Relaxed point defects in NaVN2 (R3)

Each is one defect in a periodic cell, named by the atoms that it adds and removes. Nearby atoms may have rearranged, and its site needn't be the most stable one. Unless it was free, the lattice is the bulk crystal's, which may come from another functional.

One interstitial He atom (HeN24Na12V12), relaxed in r2SCAN with the lattice free:
49
Lattice="4.3917 7.6067 0 4.3917 -7.6067 0 0 20.2845 -11.3459" pbc="T T T"
N 3.147 15.075 -10.216
N 7.33 18.009 -10.216
N 2.698 20.164 -10.216
N 7.068 15.302 -9.165
N 0.934 16.655 -9.165
N 5.173 21.29 -9.165
V 1.839 15.124 -8.975
V 7.941 16.851 -8.975
V 3.395 21.272 -8.975
Na 6.232 11.069 -8.519
Na 2.078 11.888 -8.519
Na 4.865 15.077 -8.519
N 3.134 9.977 -7.38
N 7.359 12.939 -7.38
N 2.682 15.117 -7.38
He 4.392 12.678 -6.461
N 7.068 10.244 -6.315
N 0.946 11.577 -6.315
N 5.162 16.213 -6.315
V 1.839 10.04 -6.13
V 7.952 11.786 -6.13
V 3.384 16.207 -6.13
Na 6.197 6.017 -5.683
Na 2.112 6.838 -5.683
Na 4.866 9.965 -5.683
N 3.147 4.934 -4.543
N 7.329 7.865 -4.543
N 2.699 10.021 -4.543
N 7.069 5.161 -3.488
N 0.935 6.511 -3.488
N 5.171 11.148 -3.488
V 1.841 4.981 -3.299
V 7.941 6.71 -3.299
V 3.393 11.129 -3.299
Na 6.217 0.933 -2.843
Na 2.091 1.756 -2.843
Na 4.867 4.918 -2.843
N 3.14 -0.151 -1.707
N 7.345 2.795 -1.707
N 2.691 4.963 -1.707
N 7.069 0.096 -0.644
N 0.94 1.437 -0.644
N 5.166 6.074 -0.644
V 1.84 -0.098 -0.458
V 7.948 1.642 -0.458
V 3.387 6.062 -0.458
Na 6.21 -4.134 -0.014
Na 2.099 -3.311 -0.014
Na 4.867 -0.162 -0.014
